Relaxed structures: R-3m Sr3V2O8(01-12) on P3221 SiO2(10-10)

2 cells of Sr3V2O8(01-12) on 3 of SiO2(10-10), with [2-1-10] along [0001]; the film is strained by −1.8% and −3.5% in the plane and +2.5% along its normal. The learned potential PET-MAD placed the film on the substrate, for up to three pairs of terminations. DFT then relaxed up to 6 Å on each side of the interface, with the rest of the substrate held and the rest of the film rigid, and the same atoms of each slab alone.

The interface (170 O, 45 Si, 30 Sr and 20 V atoms), relaxed in r2SCAN+rVV10:
265
Lattice="0 5.3827 0 -14.622 0 0 0 0 57.6" pbc="T T F"
O -10.149 4.505 6.725
O -5.275 4.505 6.725
O -0.401 4.505 6.725
Si -9.779 3.753 7.976
Si -4.905 3.753 7.976
Si -0.031 3.753 7.976
O -10.487 2.419 8.518
O -5.613 2.419 8.518
O -0.739 2.419 8.518
O -13.547 4.196 9.072
O -8.673 4.196 9.072
O -3.799 4.196 9.072
O -12.494 1.178 9.662
O -7.62 1.178 9.662
O -2.746 1.178 9.662
Si -11.027 1.794 9.908
Si -6.153 1.794 9.908
Si -1.279 1.794 9.908
Si -13.462 5.38 10.183
Si -8.588 5.38 10.183
Si -3.714 5.38 10.183
O -10.067 0.599 10.414
O -5.193 0.599 10.414
O -0.319 0.599 10.414
O -11.06 2.972 11.01
O -6.186 2.972 11.01
O -1.312 2.972 11.01
O -12.926 4.76 11.567
O -8.052 4.76 11.567
O -3.178 4.76 11.567
Si -12.003 3.579 12.17
Si -7.129 3.579 12.17
Si -2.255 3.579 12.17
O -12.946 2.396 12.734
O -8.072 2.396 12.734
O -3.198 2.396 12.734
O -11.078 4.193 13.335
O -6.204 4.193 13.335
O -1.33 4.193 13.335
O -10.093 1.19 13.903
O -5.219 1.19 13.903
O -0.345 1.19 13.903
Si -13.49 1.794 14.129
Si -8.616 1.794 14.129
Si -3.742 1.794 14.129
Si -11.053 0 14.429
Si -6.179 0 14.429
Si -1.305 0 14.429
O -12.53 0.604 14.655
O -7.656 0.604 14.655
O -2.782 0.604 14.655
O -13.515 2.984 15.223
O -8.641 2.984 15.223
O -3.767 2.984 15.223
O -10.51 4.779 15.821
O -5.636 4.779 15.821
O -0.762 4.779 15.821
Si -14.449 3.588 16.39
Si -9.575 3.588 16.39
Si -4.701 3.588 16.39
O -10.51 2.398 16.958
O -5.636 2.398 16.958
O -0.762 2.398 16.958
O -13.515 4.193 17.556
O -8.641 4.193 17.556
O -3.767 4.193 17.556
O -12.53 1.19 18.124
O -7.656 1.19 18.124
O -2.782 1.19 18.124
Si -11.053 1.794 18.35
Si -6.179 1.794 18.35
Si -1.305 1.794 18.35
Si -13.49 0 18.65
Si -8.616 0 18.65
Si -3.742 0 18.65
O -10.093 0.604 18.876
O -5.219 0.604 18.876
O -0.345 0.604 18.876
O -11.078 2.984 19.444
O -6.204 2.984 19.444
O -1.33 2.984 19.444
O -12.947 4.779 20.042
O -8.073 4.779 20.042
O -3.199 4.779 20.042
Si -12.012 3.588 20.611
Si -7.138 3.588 20.611
Si -2.264 3.588 20.611
O -12.947 2.398 21.179
O -8.073 2.398 21.179
O -3.199 2.398 21.179
O -11.078 4.193 21.777
O -6.204 4.193 21.777
O -1.33 4.193 21.777
O -10.093 1.19 22.345
O -5.219 1.19 22.345
O -0.345 1.19 22.345
Si -13.49 1.794 22.571
Si -8.616 1.794 22.571
Si -3.742 1.794 22.571
Si -6.175 0.006 22.866
Si -1.314 0.013 22.858
Si -11.039 5.372 22.885
O -12.513 0.614 23.102
O -7.655 0.594 23.081
O -2.795 0.603 23.109
O -3.678 3.086 23.527
O -13.594 2.93 23.727
O -8.727 2.877 23.788
O -10.49 4.745 24.269
O -5.594 4.799 24.253
O -0.727 4.851 24.252
Si -4.653 3.568 24.695
Si -0.001 3.535 24.82
O -5.565 2.287 25.045
Si -9.599 3.582 24.965
O -1.142 2.481 25.257
O -10.528 2.581 25.83
O -3.752 3.917 25.974
O -8.57 4.275 26.033
O -13.778 3.981 26.139
O -7.522 1.367 26.42
O -12.055 0.589 26.482
Si -5.978 1.886 26.544
O -2.555 0.672 26.551
Si -1.415 1.796 26.711
O -5.178 0.521 26.994
O -14.599 1.032 26.996
Si -3.738 5.115 27.038
Si -13.425 5.309 26.983
Si -8.318 0.107 27.052
Si -11.006 1.675 27.12
O -9.667 0.82 27.589
O -5.85 3.02 27.636
O -1.702 2.728 27.953
O -11.596 2.389 28.411
O -7.473 5.023 28.369
O -3.839 4.693 28.608
O -13.355 4.877 28.552
Sr -7.779 2.478 29.001
V -5.687 4.923 29.05
Sr -14.193 2.498 29.124
O -5.616 0.99 29.817
Sr -3.239 2.696 30.026
O -10.836 5.17 30.015
V -12.465 5.088 30.115
O -5.813 3.811 30.271
O -1.057 3.85 30.586
O -1.315 1.259 30.721
O -8.51 1.155 30.88
Sr -10.768 2.334 30.937
O -8.65 3.669 30.908
O -12.99 1.076 30.952
O -12.849 3.766 31.087
V -1.506 5.162 31.547
V -8.726 5.119 31.783
O -3.131 4.896 31.984
Sr -14.449 2.435 32.603
Sr -7.054 2.439 32.594
O -7.345 5.092 32.813
O -10.107 5.211 32.768
O -0.418 5.163 32.896
O -4.562 2.339 33.143
O -11.913 2.363 33.205
Sr -12.42 5.094 33.532
Sr -4.981 5.095 33.552
O -9.125 2.459 33.8
O -1.805 2.42 33.883
V -10.701 2.402 34.425
V -3.389 2.402 34.425
O -13.843 1.013 35.141
O -6.532 1.013 35.141
O -13.871 3.744 35.102
O -6.56 3.744 35.102
Sr -8.722 5.079 35.262
Sr -1.411 5.079 35.262
O -10.871 1.053 35.438
O -3.56 1.053 35.438
O -10.921 3.782 35.396
O -3.61 3.782 35.396
V -14.049 2.394 36.114
V -6.738 2.394 36.114
O -8.275 2.451 36.817
O -0.964 2.451 36.817
Sr -12.32 5.098 37.059
Sr -5.009 5.098 37.059
O -12.856 2.374 37.35
O -5.545 2.374 37.35
O -9.837 5.104 37.649
O -2.526 5.104 37.649
Sr -10.375 2.393 37.948
Sr -3.064 2.393 37.948
O -14.415 5.058 38.201
O -7.105 5.058 38.201
V -8.648 5.093 38.891
V -1.337 5.093 38.891
O -11.818 1.052 39.568
O -4.507 1.052 39.568
O -11.79 3.704 39.606
O -4.479 3.704 39.606
Sr -13.98 2.387 39.728
Sr -6.669 2.387 39.728
O -8.868 1.091 39.862
O -1.557 1.091 39.862
O -8.818 3.745 39.904
O -1.507 3.745 39.904
V -11.996 5.085 40.579
V -4.685 5.085 40.579
O -13.533 5.143 41.282
O -6.222 5.143 41.282
Sr -10.267 2.406 41.525
Sr -2.956 2.406 41.525
O -10.803 5.065 41.816
O -3.492 5.065 41.816
O -7.785 2.412 42.115
O -0.474 2.412 42.115
Sr -8.322 5.084 42.413
Sr -1.011 5.084 42.413
O -12.363 2.366 42.667
O -5.052 2.366 42.667
V -13.906 2.402 43.357
V -6.595 2.402 43.357
O -9.765 3.744 44.034
O -2.454 3.744 44.034
O -9.737 1.013 44.072
O -2.426 1.013 44.072
Sr -11.927 5.079 44.193
Sr -4.616 5.079 44.193
O -14.127 3.782 44.328
O -6.816 3.782 44.328
O -14.077 1.053 44.37
O -6.766 1.053 44.37
V -9.944 2.394 45.045
V -2.633 2.394 45.045
O -11.487 2.361 45.722
O -4.176 2.361 45.722
Sr -8.233 5.093 45.981
Sr -0.922 5.093 45.981
O -8.733 2.462 46.27
O -1.422 2.462 46.27
O -13.064 4.921 46.59
O -5.753 4.921 46.59
Sr -13.586 2.343 46.879
Sr -6.275 2.343 46.879
O -10.353 5.143 47.134
O -3.042 5.143 47.134
V -11.89 5.012 47.844
V -4.58 5.012 47.844
O -7.685 0.83 48.337
O -0.374 0.83 48.337
Sr -9.903 2.135 48.491
Sr -2.592 2.135 48.491
O -12.176 1.056 48.706
O -4.865 1.056 48.706
O -12.035 3.602 48.785
O -4.724 3.602 48.785
O -7.95 3.494 49.148
O -0.639 3.494 49.148
V -8.038 5.162 49.67
V -0.727 5.162 49.67
O -9.547 0.298 50.166
O -2.236 0.298 50.166
Sr -13.493 2.352 50.327
Sr -6.182 2.352 50.327
O -14.177 0.031 50.874
O -6.866 0.031 50.874

The strained slab of R-3m Sr3V2O8(01-12) alone (80 O, 30 Sr and 20 V atoms), relaxed in r2SCAN+rVV10:
130
Lattice="0 5.3827 0 -14.622 0 0 0 0 35.84" pbc="T T F"
O -13.768 0.062 6.77
O -6.469 4.754 6.784
Sr -14.428 2.391 7.346
Sr -7.13 2.429 7.336
O -11.095 0.36 7.493
O -3.793 4.467 7.491
V -5.299 4.998 7.989
V -12.604 5.214 7.984
O -5.347 1.284 8.511
O -12.655 3.554 8.532
O -8.394 1.067 8.916
O -1.322 1.217 8.949
O -1.077 3.761 8.919
O -8.624 3.61 8.957
Sr -10.723 2.173 9.18
Sr -3.414 2.656 9.176
O -13.007 0.901 9.288
O -5.685 3.943 9.312
V -8.731 5.067 9.833
V -1.419 5.146 9.831
O -2.965 4.956 10.522
O -10.279 5.253 10.521
Sr -14.361 2.433 10.788
Sr -7.049 2.395 10.787
O -7.578 5.081 11.108
O -0.265 5.152 11.106
O -4.581 2.321 11.396
O -11.897 2.452 11.398
Sr -12.399 5.13 11.682
Sr -5.086 5.07 11.684
O -9.138 2.449 11.955
O -1.825 2.413 11.96
V -10.683 2.414 12.627
V -3.372 2.414 12.627
O -13.825 1.024 13.343
O -6.514 1.024 13.343
O -13.854 3.756 13.305
O -6.543 3.756 13.305
Sr -8.704 5.09 13.464
Sr -1.393 5.09 13.464
O -10.854 1.065 13.641
O -3.543 1.065 13.641
O -10.904 3.794 13.599
O -3.593 3.794 13.599
V -14.032 2.406 14.316
V -6.721 2.406 14.316
O -8.257 2.463 15.019
O -0.946 2.463 15.019
Sr -12.302 5.109 15.261
Sr -4.991 5.109 15.261
O -12.838 2.385 15.553
O -5.527 2.385 15.553
O -9.82 5.115 15.852
O -2.509 5.115 15.852
Sr -10.358 2.405 16.15
Sr -3.047 2.405 16.15
O -14.398 5.069 16.403
O -7.087 5.069 16.403
V -8.63 5.105 17.093
V -1.319 5.105 17.093
O -11.801 1.064 17.77
O -4.49 1.064 17.77
O -11.772 3.716 17.809
O -4.461 3.716 17.809
Sr -13.963 2.399 17.93
Sr -6.652 2.399 17.93
O -8.851 1.102 18.064
O -1.54 1.102 18.064
O -8.801 3.756 18.106
O -1.49 3.756 18.106
V -11.979 5.097 18.781
V -4.668 5.097 18.781
O -13.515 5.154 19.485
O -6.204 5.154 19.485
Sr -10.25 2.418 19.727
Sr -2.939 2.418 19.727
O -10.786 5.077 20.018
O -3.475 5.077 20.018
O -7.767 2.424 20.317
O -0.456 2.424 20.317
Sr -8.305 5.096 20.615
Sr -0.994 5.096 20.615
O -12.345 2.378 20.869
O -5.034 2.378 20.869
V -13.889 2.414 21.559
V -6.577 2.414 21.559
O -9.748 3.756 22.236
O -2.437 3.756 22.236
O -9.72 1.024 22.274
O -2.409 1.024 22.274
Sr -11.91 5.09 22.396
Sr -4.599 5.09 22.396
O -14.109 3.794 22.53
O -6.798 3.794 22.53
O -14.059 1.065 22.572
O -6.748 1.065 22.572
V -9.926 2.406 23.247
V -2.615 2.406 23.247
O -11.47 2.373 23.924
O -4.159 2.373 23.924
Sr -8.216 5.105 24.184
Sr -0.905 5.105 24.184
O -8.716 2.473 24.472
O -1.405 2.473 24.472
O -13.047 4.933 24.793
O -5.736 4.933 24.793
Sr -13.568 2.355 25.081
Sr -6.257 2.355 25.081
O -10.335 5.154 25.336
O -3.024 5.154 25.336
V -11.873 5.024 26.047
V -4.562 5.024 26.047
O -7.667 0.842 26.539
O -0.356 0.842 26.539
Sr -9.886 2.146 26.694
Sr -2.575 2.146 26.694
O -12.159 1.068 26.909
O -4.848 1.068 26.909
O -12.018 3.614 26.987
O -4.707 3.614 26.987
O -7.932 3.506 27.35
O -0.621 3.506 27.35
V -8.021 5.174 27.872
V -0.71 5.174 27.872
O -9.53 0.31 28.368
O -2.219 0.31 28.368
Sr -13.475 2.364 28.53
Sr -6.164 2.364 28.53
O -14.16 0.042 29.076
O -6.849 0.042 29.076

The interface (170 O, 45 Si, 30 Sr and 20 V atoms), relaxed in r2SCAN+rVV10:
265
Lattice="0 5.3827 0 -14.622 0 0 0 0 57.6" pbc="T T F"
O -13.638 3.945 7.113
O -8.764 3.945 7.113
O -3.89 3.945 7.113
O -11.87 0.761 7.351
O -6.996 0.761 7.351
O -2.122 0.761 7.351
Si -13.154 5.165 7.902
Si -8.28 5.165 7.902
Si -3.406 5.165 7.902
Si -10.784 1.584 8.12
Si -5.91 1.584 8.12
Si -1.036 1.584 8.12
O -14.216 1.032 8.209
O -9.342 1.032 8.209
O -4.468 1.032 8.209
O -11.064 2.802 9.064
O -6.19 2.802 9.064
O -1.316 2.802 9.064
O -12.652 4.863 9.467
O -7.778 4.863 9.467
O -2.904 4.863 9.467
Si -11.986 3.586 10.162
Si -7.112 3.586 10.162
Si -2.238 3.586 10.162
O -12.996 2.469 10.737
O -8.122 2.469 10.737
O -3.248 2.469 10.737
O -11.05 4.16 11.348
O -6.176 4.16 11.348
O -1.302 4.16 11.348
O -10.09 1.18 11.871
O -5.216 1.18 11.871
O -0.342 1.18 11.871
Si -13.493 1.802 12.116
Si -8.619 1.802 12.116
Si -3.745 1.802 12.116
Si -11.053 0 12.417
Si -6.179 0 12.417
Si -1.305 0 12.417
O -12.53 0.604 12.643
O -7.656 0.604 12.643
O -2.782 0.604 12.643
O -13.515 2.984 13.211
O -8.641 2.984 13.211
O -3.767 2.984 13.211
O -10.51 4.779 13.809
O -5.636 4.779 13.809
O -0.762 4.779 13.809
Si -14.449 3.588 14.378
Si -9.575 3.588 14.378
Si -4.701 3.588 14.378
O -10.51 2.398 14.946
O -5.636 2.398 14.946
O -0.762 2.398 14.946
O -13.515 4.193 15.544
O -8.641 4.193 15.544
O -3.767 4.193 15.544
O -12.53 1.19 16.112
O -7.656 1.19 16.112
O -2.782 1.19 16.112
Si -11.053 1.794 16.338
Si -6.179 1.794 16.338
Si -1.305 1.794 16.338
Si -13.49 0 16.638
Si -8.616 0 16.638
Si -3.742 0 16.638
O -10.093 0.604 16.864
O -5.219 0.604 16.864
O -0.345 0.604 16.864
O -11.078 2.984 17.432
O -6.204 2.984 17.432
O -1.33 2.984 17.432
O -12.947 4.779 18.03
O -8.073 4.779 18.03
O -3.199 4.779 18.03
Si -12.012 3.588 18.599
Si -7.138 3.588 18.599
Si -2.264 3.588 18.599
O -12.947 2.398 19.167
O -8.073 2.398 19.167
O -3.199 2.398 19.167
O -11.078 4.193 19.765
O -6.204 4.193 19.765
O -1.33 4.193 19.765
O -10.093 1.19 20.333
O -5.219 1.19 20.333
O -0.345 1.19 20.333
Si -13.49 1.794 20.559
Si -8.616 1.794 20.559
Si -3.742 1.794 20.559
Si -11.053 0 20.859
Si -6.179 0 20.859
Si -1.305 0 20.859
O -12.53 0.604 21.085
O -7.656 0.604 21.085
O -2.782 0.604 21.085
O -13.515 2.984 21.653
O -8.641 2.984 21.653
O -3.767 2.984 21.653
O -10.503 4.753 22.251
O -5.638 4.798 22.253
O -0.754 4.797 22.252
Si -4.717 3.592 22.795
Si -14.323 3.718 22.833
Si -9.547 3.587 22.854
O -5.663 2.412 23.346
O -10.431 2.368 23.477
O -0.529 2.644 23.695
O -13.279 4.472 23.788
O -3.741 4.217 23.919
O -8.628 4.194 24.037
O -2.616 1.26 24.25
O -7.526 1.093 24.672
Si -3.618 0.139 24.85
Si -6.119 1.858 24.8
O -12.379 1.249 24.886
Si -10.871 1.814 24.932
Si -1.21 1.795 24.857
Si -13.363 5.377 25.125
Si -8.479 5.292 25.224
O -0.243 0.587 25.329
O -5.035 0.746 25.252
O -9.916 0.631 25.504
O -6.161 3.122 25.783
O -10.804 3.022 26.003
O -1.504 2.685 26.206
O -2.875 5.027 26.195
O -13.017 4.445 26.384
O -7.998 4.655 26.631
Si -2.648 3.602 26.919
Si -11.866 3.567 27.139
Si -6.928 3.507 27.185
O -3.92 2.711 27.326
O -7.544 2.233 27.885
O -12.305 2.4 28.122
O -10.964 4.582 28.069
O -5.877 4.268 28.231
O -2.345 4.103 28.434
Sr -9.753 1.423 28.486
Sr -2.21 1.179 28.715
V -4.254 3.882 28.981
O -13.407 4.625 29.62
V -11.771 4.451 29.735
O -4.079 5.322 29.844
O -8.541 5.11 29.863
Sr -6.418 1.076 30.013
O -4.298 2.662 30.085
O -11.245 0.512 30.417
Sr -13.488 1.737 30.401
O -1.163 2.756 30.389
O -1.107 0.267 30.63
O -8.467 2.404 30.602
O -11.442 3.209 30.841
V -8.269 4.023 31.127
V -1.036 4.126 31.384
O -6.66 4.339 31.609
Sr -2.711 1.447 32.24
Sr -10.03 1.503 32.303
O -14.302 3.944 32.385
O -2.434 4.086 32.4
O -9.351 4.27 32.452
O -5.256 1.467 32.726
O -12.548 1.405 32.766
Sr -4.791 4.121 33.15
Sr -12.027 4.159 33.165
O -0.7 1.369 33.507
O -7.996 1.461 33.522
V -13.718 1.438 34.035
V -6.407 1.438 34.035
O -10.548 0.097 34.712
O -3.237 0.097 34.712
O -10.576 2.828 34.751
O -3.265 2.828 34.751
Sr -8.386 4.145 34.872
Sr -1.075 4.145 34.872
O -13.498 0.059 35.006
O -6.187 0.059 35.006
O -13.548 2.787 35.049
O -6.236 2.787 35.049
V -10.37 1.447 35.724
V -3.058 1.447 35.724
O -8.833 1.389 36.427
O -1.522 1.389 36.427
Sr -12.099 4.126 36.669
Sr -4.788 4.126 36.669
O -11.563 1.467 36.961
O -4.252 1.467 36.961
O -14.581 4.12 37.259
O -7.27 4.12 37.259
Sr -14.044 1.447 37.558
Sr -6.733 1.447 37.558
O -10.003 4.166 37.811
O -2.692 4.166 37.811
V -8.46 4.13 38.501
V -1.149 4.13 38.501
O -12.629 0.137 39.217
O -5.318 0.137 39.217
O -12.6 2.788 39.178
O -5.289 2.788 39.178
Sr -10.439 1.453 39.338
Sr -3.128 1.453 39.338
O -8.289 0.096 39.514
O -0.978 0.096 39.514
O -8.239 2.75 39.472
O -0.928 2.75 39.472
V -12.422 4.138 40.189
V -5.111 4.138 40.189
O -10.886 4.081 40.892
O -3.575 4.081 40.892
Sr -14.151 1.435 41.135
Sr -6.84 1.435 41.135
O -13.616 4.158 41.426
O -6.304 4.158 41.426
O -9.323 1.428 41.725
O -2.012 1.428 41.725
Sr -8.785 4.139 42.023
Sr -1.474 4.139 42.023
O -12.056 1.474 42.277
O -4.745 1.474 42.277
V -10.513 1.438 42.967
V -3.202 1.438 42.967
O -7.342 0.097 43.644
O -0.031 0.097 43.644
O -7.371 2.828 43.682
O -0.06 2.828 43.682
Sr -12.491 4.145 43.804
Sr -5.18 4.145 43.804
O -10.292 0.059 43.938
O -2.981 0.059 43.938
O -10.342 2.787 43.98
O -3.031 2.787 43.98
V -14.475 1.447 44.655
V -7.164 1.447 44.655
O -12.931 1.479 45.332
O -5.62 1.479 45.332
Sr -8.875 4.13 45.591
Sr -1.564 4.13 45.591
O -8.374 1.379 45.88
O -1.063 1.379 45.88
O -11.354 4.302 46.2
O -4.043 4.302 46.2
Sr -10.833 1.497 46.489
Sr -3.522 1.497 46.489
O -14.066 4.081 46.744
O -6.755 4.081 46.744
V -12.528 4.212 47.454
V -5.217 4.212 47.454
O -9.423 3.01 47.947
O -2.112 3.01 47.947
Sr -14.516 1.706 48.101
Sr -7.205 1.706 48.101
O -12.242 2.784 48.316
O -4.931 2.784 48.316
O -12.384 0.238 48.395
O -5.073 0.238 48.395
O -9.158 0.347 48.758
O -1.847 0.347 48.758
V -9.069 4.061 49.28
V -1.758 4.061 49.28
O -7.561 3.542 49.776
O -0.25 3.542 49.776
Sr -10.926 1.489 49.938
Sr -3.615 1.489 49.938
O -10.241 3.81 50.484
O -2.93 3.81 50.484
